Relaxed point defects in BaTiB2O6 (R-3)

Each is one defect in a periodic cell, named by the atoms that it adds and removes. Nearby atoms may have rearranged, and its site needn't be the most stable one. Unless it was free, the lattice is the bulk crystal's, which may come from another functional.

B in place of one O atom (B17Ba8O47Ti8, charge -1), loosely relaxed in r2SCAN:
80
Lattice="-5.0394 -8.7285 0 -10.0788 0 0 -5.0394 -2.9095 -10.9412" pbc="T T T"
Ba -5.127 -3.019 -10.939
Ba -10.158 -2.945 -10.858
O -12.734 -2.902 -9.768
O -11.548 -5.602 -9.581
O -13.896 -9.673 -9.453
O -15.272 -7.312 -9.461
O -14.246 -5.163 -9.462
B -17.773 -10.317 -9.392
O -8.9 -9.654 -9.399
O -9.781 -7.163 -9.376
B -15.349 -5.932 -9.399
O -6.553 -5.377 -9.407
O -7.473 -2.869 -9.357
B -12.648 -10.226 -9.283
O -16.628 -9.617 -9.162
O -11.565 -9.399 -9.193
B -10.301 -5.927 -9.173
O -9.559 -4.915 -8.521
Ti -12.599 -4.356 -8.382
Ti -15.154 -8.811 -8.202
Ti -10.053 -8.701 -8.182
Ti -7.395 -4.307 -8.002
B -10.545 -3.851 -8.016
O -13.629 -7.987 -7.298
B -12.565 -7.154 -7.169
O -5.766 -3.781 -7.206
B -9.699 -2.732 -7.199
O -8.606 -7.992 -7.081
O -13.555 -3.188 -7.126
B -4.788 -2.809 -7.119
O -11.294 -7.694 -7.044
B -7.474 -7.236 -7.01
O -12.73 -5.807 -7.005
O -10.164 -10.223 -6.943
O -16.333 -7.853 -6.932
O -15.057 -10.173 -6.788
O -7.527 -5.867 -6.836
O -8.41 -3.201 -6.841
Ba -17.504 -10.047 -5.451
Ba -15.057 -5.811 -5.451
Ba -10.068 -5.716 -5.531
Ba -12.471 -9.949 -5.414
O -13.906 -7.912 -4.119
O -8.842 -7.872 -4.049
O -11.511 -3.485 -4.019
O -12.337 -5.691 -3.855
B -12.576 -4.339 -3.85
O -6.499 -3.41 -3.934
B -14.995 -8.714 -3.836
B -9.929 -8.684 -3.81
B -7.512 -4.332 -3.807
O -8.823 -3.938 -3.85
O -3.779 -3.868 -3.809
O -9.803 -1.343 -3.825
O -4.711 -1.314 -3.812
O -6.153 -8.153 -3.724
O -11.181 -8.135 -3.735
O -7.203 -5.666 -3.742
Ti -10.083 -2.939 -2.765
Ti -12.624 -7.269 -2.745
Ti -7.558 -7.272 -2.699
Ti -5.066 -2.884 -2.696
O -13.002 -8.875 -1.75
O -14.028 -6.353 -1.753
O -8.99 -6.434 -1.699
B -7.634 -1.474 -1.686
O -7.837 -8.879 -1.62
B -10.231 -5.876 -1.635
B -5.201 -5.816 -1.609
O -10.385 -4.518 -1.639
O -5.382 -4.46 -1.587
O -8.639 -2.404 -1.572
O -11.388 -2 -1.647
O -6.323 -1.853 -1.646
B -2.586 -1.505 -1.601
O -11.334 -6.668 -1.386
O -3.653 -2.355 -1.406
O -6.273 -6.645 -1.35
Ba -12.656 -4.544 -0.027
Ba -7.805 -4.504 -0.004
